Relaxed surfaces of BCuAl4Se8 (F-43m)

Miller indices refer to the conventional cell with roughly a = 10.3 Å. A slab's termination, or an adsorbate's site, needn't be the most stable one. Unless it was free, the lattice is the bulk crystal's, which may come from another functional.

A (210) slab (20 Al, 5 B, 5 Cu and 40 Se atoms), relaxed in r2SCAN with the first 22 atoms held:
70
Lattice="10.3362 0 0 -5.1681 11.5563 0 0 0 25.7255" pbc="T T F"
Cu 2.584 1.156 11.111
Se -1.236 5.175 11.614
Al 1.219 5.168 11.591
Se 3.884 5.197 11.679
Se -3.932 10.904 11.714
Al 3.949 10.88 11.722
Se 1.284 10.968 11.693
B 0 9.245 12.267
Se 1.284 7.522 12.841
Al 3.949 7.61 12.812
Se 6.404 7.586 12.82
Se 9.052 1.737 12.855
Se 3.932 1.758 12.92
Al 6.387 1.766 12.943
Cu -2.584 5.778 13.422
Al -3.949 9.79 13.902
Se 3.932 9.798 13.925
Al 3.949 3.947 14.033
Se 1.284 4.034 14.004
Se 6.404 3.97 14.025
Se -1.284 9.819 13.99
B 0 2.311 14.578
Se 1.351 1.641 7.154
Se 0.969 10.206 7.892
Se -1.292 3.922 8.088
Se 3.853 4.588 8.235
Se -3.695 9.98 8.216
B 0.646 0.296 8.341
Al 1.216 3.842 8.419
Al -1.298 10.373 8.798
Se 0.961 6.305 9.126
Cu 1.956 8.453 9.11
Se 3.941 1.099 9.153
Se 6.365 6.526 9.225
Se 9.26 0.527 9.376
Al -1.472 5.903 9.402
Al 6.169 0.462 9.505
B 4.716 5.333 9.73
Al -1.222 2.857 10.419
Al 6.37 8.703 10.541
Se 6.705 2.599 10.563
Se 1.218 2.974 10.629
Se -1.245 8.731 10.632
Se 3.847 8.688 10.553
Se 3.7 6.465 15.136
Al 3.925 0.63 15.179
Se 6.417 0.626 15.248
Se 1.236 0.703 15.154
Al 1.068 6.362 15.18
Se -1.46 6.43 15.442
Cu 2.771 10.471 15.865
Se -1.153 2.966 16.009
Al 6.605 2.845 16.182
Se 1.192 8.664 16.253
Se 4.099 2.91 16.362
Se 6.135 8.717 16.441
Al -1.217 8.653 16.502
B 4.484 7.586 16.678
Se -1.725 10.878 17.318
Al -4.231 11.237 17.426
Se 1.207 5.024 17.488
Al -1.179 5.343 17.607
Cu 2.321 2.957 17.817
Se 3.709 11.079 17.946
Al 9.267 1.846 18.135
Al 1.431 7.284 18.16
Se 7.517 3.655 18.513
Se 3.843 7.519 18.511
Se -0.937 7.463 18.872
Se 1.077 1.538 19.116

A (210) slab (20 Al, 5 B, 5 Cu and 40 Se atoms), relaxed in r2SCAN with the first 27 atoms held:
70
Lattice="10.3362 0 0 -5.1681 11.5563 0 0 0 26.8309" pbc="T T F"
Al 3.949 0.676 11.649
Se 1.284 0.588 11.679
Se 6.404 0.653 11.657
Se 3.884 6.359 11.693
Se -1.236 6.381 11.757
Al 1.219 6.389 11.78
Cu 2.584 10.401 12.26
Al 6.387 2.856 12.74
Se -1.284 2.886 12.827
Se 3.932 2.864 12.763
Se 6.452 8.657 12.841
Al -1.219 8.569 12.87
Se 1.236 8.592 12.863
B 5.168 6.934 13.415
Se 6.452 5.211 13.99
Al -1.219 5.298 13.961
Se 1.236 5.275 13.968
Se -1.284 10.982 14.004
Al -3.949 11.011 14.091
Se 3.932 11.003 14.068
Cu 2.584 3.467 14.571
Se -1.236 7.487 15.074
Al 1.219 7.479 15.051
Se 3.884 7.508 15.138
Al 9.117 1.635 15.182
Se 1.236 1.659 15.174
Se 6.452 1.723 15.152
Se 4.148 8.745 6.844
Se -1.357 8.473 7.173
Se 7.047 0.411 7.488
Al -3.752 9.122 7.519
Se -4.023 11.48 7.586
Al 3.944 10.967 7.933
B -0.477 8.627 8.886
Se 1.175 7.452 9.198
Al 3.64 8.071 9.22
Se 4.013 1.795 9.25
Se 9.188 2.379 9.434
Se 6.126 7.662 9.377
Al 6.736 1.692 9.474
Cu -2.73 11.549 9.594
Se 6.223 3.978 10.293
Cu 7.367 5.955 10.33
Se 3.851 10.187 10.284
Se 1.271 4.251 10.436
Se -1.316 9.667 10.401
Al 3.78 3.834 10.654
Al -4.131 9.788 10.704
B -0.304 3.042 10.997
B 0.166 11.335 15.668
Al 3.84 9.975 16.166
Se -1.459 4.161 16.317
Se 1.37 9.688 16.337
Se 3.818 3.8 16.526
Al 6.287 3.949 16.52
Cu -2.98 7.853 16.534
Se -4.043 9.901 16.487
Se -1.029 11.525 17.247
Al 1.169 0.642 17.413
Se 9.057 0.564 17.48
Se 5.955 6.262 17.482
Se 1.14 6.309 17.609
B -0.581 5.205 17.879
Al 3.537 5.563 18.146
Al 4.051 2.1 18.236
Se 6.376 2.639 18.735
Se 1.978 1.801 19.298
Al 6.414 4.933 19.409
Se -1.443 5.442 19.576
Se 4.24 5.332 20.384

A (311) slab (16 Al, 4 B, 4 Cu and 32 Se atoms), relaxed in r2SCAN with the first 21 atoms held:
56
Lattice="7.3088 0 0 -3.6544 12.1203 0 0 0 26.606" pbc="T T F"
Al 1.931 3.825 11.082
Al 5.378 3.825 11.082
Cu 3.654 7.713 11.406
Se 3.654 5.414 11.812
Se 0 5.516 11.807
Se -1.838 11.573 11.788
Se 1.838 11.573 11.788
Al 3.654 1.227 12.552
Se 1.906 2.778 13.303
Se 5.403 2.778 13.303
Se 0 8.801 13.356
Se 3.654 8.862 13.438
B 0 6.611 13.743
Al 3.654 4.345 14.022
Al -1.931 10.436 14.199
Al 1.931 10.436 14.199
Cu 0 2.204 14.522
Se 3.654 0.007 14.923
Se -1.816 6.063 14.905
Se 1.816 6.063 14.905
Se 3.654 12.025 14.929
Se 5.422 1.685 6.288
Se -0.014 7.917 7.036
Se 3.616 7.934 7.129
Al 5.904 2.978 8.038
B 3.542 6.203 8.124
Al 1.706 9.292 8.148
Cu 4.214 1.181 8.196
Al -1.748 9.257 8.16
Se 1.952 5.158 8.548
Se 5.306 5.278 8.545
Se -0.02 10.994 8.554
Se 3.653 11.009 8.851
Al 0.084 6.751 9.32
Se -0.07 2.617 9.983
Se 3.631 2.224 10.225
Se -1.681 8.228 10.277
Se 1.711 8.291 10.287
B 3.659 11.335 10.779
Al -0.009 9.889 10.971
Al 3.5 7.76 15.771
B 3.169 1.327 16.382
Se 3.542 3.209 16.382
Se -1.976 9.314 16.503
Se 1.906 9.489 16.527
Se -0.057 3.356 16.768
Al -1.375 5.379 17.24
Al 3.811 11.132 17.218
Cu 0.01 8.359 17.296
Se 3.733 6.274 17.842
Se 2.392 0.408 17.873
Al 1.775 4.726 18
Se 0.137 6.485 18.63
Al 0.644 1.935 18.704
Se 6.463 0.131 19.012
Se 1.751 3.488 20.014

A (310) slab (28 Al, 7 B, 7 Cu and 56 Se atoms), relaxed in r2SCAN with the first 36 atoms held:
98
Lattice="10.3362 0 0 0 16.343 0 0 0 25.6726" pbc="T T F"
Se 3.932 0.782 11.131
Al 6.387 0.771 11.11
Se 9.052 0.812 11.192
B 5.168 4.903 11.202
Se 9.052 8.994 11.212
Cu 7.752 13.074 11.202
Se 3.932 9.024 11.273
Al 6.387 9.035 11.295
Se 1.236 3.339 11.984
Se 6.452 3.278 12.014
Al 9.117 3.361 11.973
Se 1.284 11.43 12.024
Al 3.949 11.348 12.065
Se 6.404 11.37 12.054
Al 1.219 5.674 12.744
Cu 2.584 1.634 12.836
Se 3.884 5.715 12.826
Se 9.1 5.685 12.766
B 0 9.806 12.836
Se 3.884 13.897 12.846
Al 1.219 13.938 12.929
Se 9.1 13.927 12.907
Se 1.284 8.181 13.649
Se 6.404 8.242 13.618
Al 3.949 8.264 13.607
Se 1.236 16.272 13.689
Se 6.452 16.333 13.658
Al 9.117 16.251 13.7
Se 3.932 10.588 14.4
Al 6.387 10.577 14.378
Se 3.932 2.487 14.541
Se 9.052 2.456 14.48
Cu 7.752 6.537 14.471
Se 9.052 10.618 14.461
B 5.168 14.709 14.471
Al 6.387 2.498 14.563
Se 6.406 5.021 6.539
Se 2.6 3.368 7.141
Al 4.219 5.048 7.523
Se 4.025 7.413 7.541
Se 4.112 15.573 7.773
Se 8.908 15.809 7.844
Al 6.354 6.913 8.013
Se 8.73 7.643 8.042
Cu 7.448 3.698 8.101
Al 6.513 15.853 8.288
Se 1.339 10.103 8.382
Se 6.384 9.852 8.636
Al 3.766 1.545 8.724
Se 6.242 1.806 8.718
Se 1.02 1.39 8.758
Al 9.398 9.858 8.948
B 5.175 11.111 9.066
Se 8.904 12.217 9.138
B 9.733 0.462 9.299
Cu 2.63 8.247 9.373
Al 1.341 3.877 9.535
Se 9.19 4.15 9.523
Se 3.854 12.286 9.468
Al 0.848 12.078 9.698
Se 4.021 4.164 9.797
Se 1.302 6.412 10.24
Al 9.189 6.479 10.331
Al 3.906 14.852 10.302
Se 6.466 6.457 10.449
Se 1.48 14.36 10.368
Se 6.366 14.747 10.379
Se 6.466 13.154 15.224
Se 6.366 4.864 15.294
Se 1.48 5.252 15.305
Al 9.189 13.133 15.342
Al 3.906 4.759 15.37
Se 1.302 13.2 15.433
Se 4.021 15.448 15.876
Al 0.848 7.534 15.975
Se 9.19 15.462 16.149
Al 1.341 15.735 16.138
Se 3.854 7.326 16.205
Cu 2.63 11.365 16.3
B 9.733 2.807 16.374
Se 8.904 7.395 16.534
B 5.175 8.501 16.607
Al 9.398 9.754 16.724
Al 3.766 1.724 16.949
Se 1.02 1.878 16.914
Se 6.242 1.462 16.955
Se 6.384 9.76 17.036
Se 1.339 9.509 17.291
Al 6.513 3.759 17.385
Se 8.73 11.969 17.63
Cu 7.448 15.913 17.572
Al 6.354 12.699 17.66
Se 8.908 3.802 17.829
Se 4.112 4.038 17.9
Se 4.025 12.199 18.132
Al 4.219 14.564 18.15
Se 2.6 16.243 18.532
Se 6.406 14.591 19.134
